Relaxed structures: F-43m ScPdSb(110) on I4/m Ga2Te5(101)

3 cells of ScPdSb(110) on 2 of Ga2Te5(101), with [1-1-2] along [010]; the film is strained by +3.4% and −3.7% in the plane and +0.2% along its normal. The learned potential PET-MAD placed the film on the substrate, for up to three pairs of terminations. DFT then relaxed up to 6 Å on each side of the interface, with the rest of the substrate held and the rest of the film rigid, and the same atoms of each slab alone.

The interface (20 Ga, 30 Pd, 30 Sb, 30 Sc and 50 Te atoms), relaxed in r2SCAN+rVV10:
160
Lattice="-4.8492 6.383 0 -8.4019 -6.383 0 0 0 60.48" pbc="T T F"
Te -11.577 -1.896 6.801
Te -4.951 -1.896 6.801
Te -8.481 -4.585 7.797
Te -6.705 1.798 7.797
Ga -6.092 -3.627 8.239
Ga -4.316 2.756 8.239
Te -9.393 -1.816 8.599
Te -2.768 -1.816 8.599
Te -9.924 0.951 9.828
Te -3.298 0.951 9.828
Ga -7.688 -5.763 10.057
Ga -5.911 0.62 10.057
Te -6.716 -1.825 10.468
Te -4.94 4.558 10.468
Te -8.644 -4.702 12.298
Te -6.867 1.681 12.298
Ga -7.682 -0.803 12.715
Ga -1.057 -0.803 12.715
Te -10.293 -1.074 13.052
Te -3.668 -1.074 13.052
Te -6.146 -4.669 14.018
Te -4.369 1.714 14.018
Te -6.847 -1.881 14.983
Te -5.071 4.502 14.983
Ga -9.459 -2.152 15.321
Ga -2.833 -2.152 15.321
Te -8.497 1.747 15.737
Te -1.871 1.747 15.737
Te -10.42 -1.018 17.511
Te -3.795 -1.018 17.511
Ga -4.609 -3.502 17.927
Ga -2.833 2.881 17.927
Te -7.221 -3.773 18.265
Te -5.444 2.61 18.265
Te -7.922 -0.985 19.23
Te -1.297 -0.985 19.23
Te -8.624 1.803 20.196
Te -1.998 1.803 20.196
Ga -6.386 -4.851 20.533
Ga -4.609 1.532 20.533
Te -12.05 -0.952 20.95
Te -5.424 -0.952 20.95
Te -7.347 -3.717 22.723
Te -5.571 2.666 22.723
Ga -8.162 -6.201 23.14
Ga -6.386 0.182 23.14
Te -8.997 -0.089 23.477
Te -2.371 -0.089 23.477
Te -4.849 -3.684 24.443
Te -3.073 2.699 24.443
Te -12.176 -0.896 25.408
Te -5.551 -0.896 25.408
Ga -8.162 -1.167 25.746
Ga -1.536 -1.167 25.746
Te -8.977 -3.651 26.162
Te -7.2 2.732 26.162
Te -9.197 0.04 27.821
Te -2.406 -0.085 27.976
Ga -3.575 -2.523 28.197
Ga -9.803 -2.385 28.369
Te -6.056 -2.604 28.772
Te -4.03 3.412 28.791
Te -4.672 6.113 29.305
Te -7.316 2.966 30.468
Te -6.855 0.268 30.897
Te -9.183 -3.122 31.068
Ga -5.183 -3.228 31.171
Te -10.578 0.513 31.152
Ga -3.367 2.415 31.232
Te -2.831 -0.302 31.612
Sc -8.823 -0.715 33.125
Sc -7.728 3.58 33.322
Sb -5.821 -1.79 33.447
Pd -6.717 0.908 33.484
Sc -1.731 1.502 33.485
Sb -4.73 2.728 33.486
Pd -7.989 -3.305 33.556
Sb -12.018 0.519 33.556
Pd -5.666 5.265 33.556
Pd -10.362 -0.102 35.586
Sb -8.223 1.495 35.602
Sc -6.447 -3.855 35.682
Sb -9.463 -2.681 35.663
Pd -4.322 -2.27 35.661
Sb -2.25 -0.577 35.711
Sc -5.255 0.383 35.656
Pd -3.192 2.046 35.684
Sc -4.094 4.677 35.668
Pd -7.959 -3.29 37.895
Sb -5.817 -1.667 37.887
Sc -8.89 -0.651 37.864
Sb -11.844 0.468 37.875
Pd -6.772 0.947 37.881
Sc -1.673 1.488 37.894
Sb -4.659 2.602 37.906
Sc -7.695 3.582 37.886
Pd -5.586 5.223 37.908
Sc -6.46 -3.846 40.123
Sb -9.435 -2.723 40.123
Pd -4.345 -2.235 40.123
Sb -2.217 -0.595 40.123
Pd -10.379 -0.108 40.123
Sc -5.276 0.409 40.123
Sb -8.251 1.533 40.123
Pd -3.161 2.02 40.123
Sc -4.091 4.664 40.123
Pd -7.954 -3.299 42.364
Sb -5.826 -1.659 42.364
Sc -8.884 -0.655 42.364
Sb -11.859 0.469 42.364
Pd -6.77 0.956 42.364
Sc -1.667 1.473 42.364
Sb -4.642 2.597 42.364
Sc -7.7 3.601 42.364
Pd -5.586 5.212 42.364
Sc -6.46 -3.846 44.605
Sb -9.435 -2.723 44.605
Pd -4.345 -2.235 44.605
Sb -2.217 -0.595 44.605
Pd -10.379 -0.108 44.605
Sc -5.276 0.409 44.605
Sb -8.251 1.533 44.605
Pd -3.161 2.02 44.605
Sc -4.091 4.664 44.605
Pd -7.954 -3.299 46.846
Sb -5.826 -1.659 46.846
Sc -8.884 -0.655 46.846
Sb -11.859 0.469 46.846
Pd -6.77 0.956 46.846
Sc -1.667 1.473 46.846
Sb -4.642 2.597 46.846
Sc -7.7 3.601 46.846
Pd -5.586 5.212 46.846
Sc -6.46 -3.846 49.087
Sb -9.435 -2.723 49.087
Pd -4.345 -2.235 49.087
Sb -2.217 -0.595 49.087
Pd -10.379 -0.108 49.087
Sc -5.276 0.409 49.087
Sb -8.251 1.533 49.087
Pd -3.161 2.02 49.087
Sc -4.091 4.664 49.087
Pd -7.952 -3.305 51.295
Sb -5.83 -1.65 51.33
Sc -8.877 -0.677 51.349
Sb -11.863 0.478 51.33
Pd -6.768 0.951 51.295
Sc -1.659 1.451 51.349
Sb -4.646 2.606 51.33
Sc -7.693 3.578 51.349
Pd -5.584 5.206 51.295
Sc -6.391 -3.82 53.441
Pd -4.258 -2.208 53.446
Pd -10.291 -0.08 53.446
Sc -5.207 0.436 53.441
Pd -3.073 2.047 53.446
Sc -4.022 4.691 53.441
Sb -9.321 -2.684 53.718
Sb -2.103 -0.556 53.718
Sb -8.136 1.571 53.718

The strained slab of F-43m ScPdSb(110) alone (30 Pd, 30 Sb and 30 Sc atoms), relaxed in r2SCAN+rVV10:
90
Lattice="-4.8492 6.383 0 -8.4019 -6.383 0 0 0 33.6" pbc="T T F"
Sb -5.679 -1.635 6.579
Sb -11.712 0.493 6.579
Sb -4.495 2.621 6.579
Sc -8.803 -0.625 6.832
Sc -1.586 1.503 6.832
Sc -7.619 3.63 6.832
Pd -7.876 -3.252 6.878
Pd -6.692 1.003 6.878
Pd -5.507 5.258 6.878
Sc -6.444 -3.871 8.928
Sc -5.26 0.384 8.929
Sc -4.076 4.64 8.929
Sb -9.435 -2.716 8.961
Pd -4.304 -2.253 8.992
Sb -2.217 -0.589 8.961
Pd -10.338 -0.126 8.992
Sb -8.251 1.539 8.961
Pd -3.12 2.002 8.992
Pd -7.953 -3.302 11.196
Sb -5.818 -1.665 11.195
Sc -8.87 -0.667 11.204
Sb -11.852 0.463 11.194
Pd -6.769 0.953 11.197
Sc -1.652 1.461 11.205
Sb -4.634 2.59 11.194
Sc -7.685 3.589 11.205
Pd -5.585 5.209 11.196
Sc -6.457 -3.856 13.431
Sb -9.431 -2.732 13.431
Pd -4.342 -2.245 13.431
Sb -2.214 -0.604 13.431
Pd -10.376 -0.117 13.431
Sc -5.272 0.4 13.431
Sb -8.247 1.523 13.431
Pd -3.158 2.011 13.431
Sc -4.088 4.655 13.431
Pd -7.951 -3.309 15.672
Sb -5.823 -1.668 15.672
Sc -8.881 -0.664 15.672
Sb -11.856 0.46 15.672
Pd -6.767 0.947 15.672
Sc -1.663 1.464 15.672
Sb -4.638 2.587 15.672
Sc -7.697 3.591 15.672
Pd -5.582 5.202 15.672
Sc -6.457 -3.856 17.913
Sb -9.431 -2.732 17.913
Pd -4.342 -2.245 17.913
Sb -2.214 -0.604 17.913
Pd -10.376 -0.117 17.913
Sc -5.272 0.4 17.913
Sb -8.247 1.523 17.913
Pd -3.158 2.011 17.913
Sc -4.088 4.655 17.913
Pd -7.951 -3.309 20.154
Sb -5.823 -1.668 20.154
Sc -8.881 -0.664 20.154
Sb -11.856 0.46 20.154
Pd -6.767 0.947 20.154
Sc -1.663 1.464 20.154
Sb -4.638 2.587 20.154
Sc -7.697 3.591 20.154
Pd -5.582 5.202 20.154
Sc -6.457 -3.856 22.395
Sb -9.431 -2.732 22.395
Pd -4.342 -2.245 22.395
Sb -2.214 -0.604 22.395
Pd -10.376 -0.117 22.395
Sc -5.272 0.4 22.395
Sb -8.247 1.523 22.395
Pd -3.158 2.011 22.395
Sc -4.088 4.655 22.395
Pd -7.949 -3.314 24.603
Sb -5.827 -1.659 24.637
Sb -11.86 0.469 24.637
Pd -6.765 0.941 24.603
Sb -4.642 2.596 24.637
Pd -5.58 5.197 24.603
Sc -8.874 -0.686 24.657
Sc -1.656 1.441 24.657
Sc -7.689 3.569 24.657
Sc -6.388 -3.829 26.749
Sc -5.203 0.426 26.749
Sc -4.019 4.682 26.749
Pd -4.254 -2.217 26.753
Pd -10.288 -0.089 26.753
Pd -3.07 2.038 26.753
Sb -9.318 -2.693 27.026
Sb -2.1 -0.566 27.026
Sb -8.133 1.562 27.026
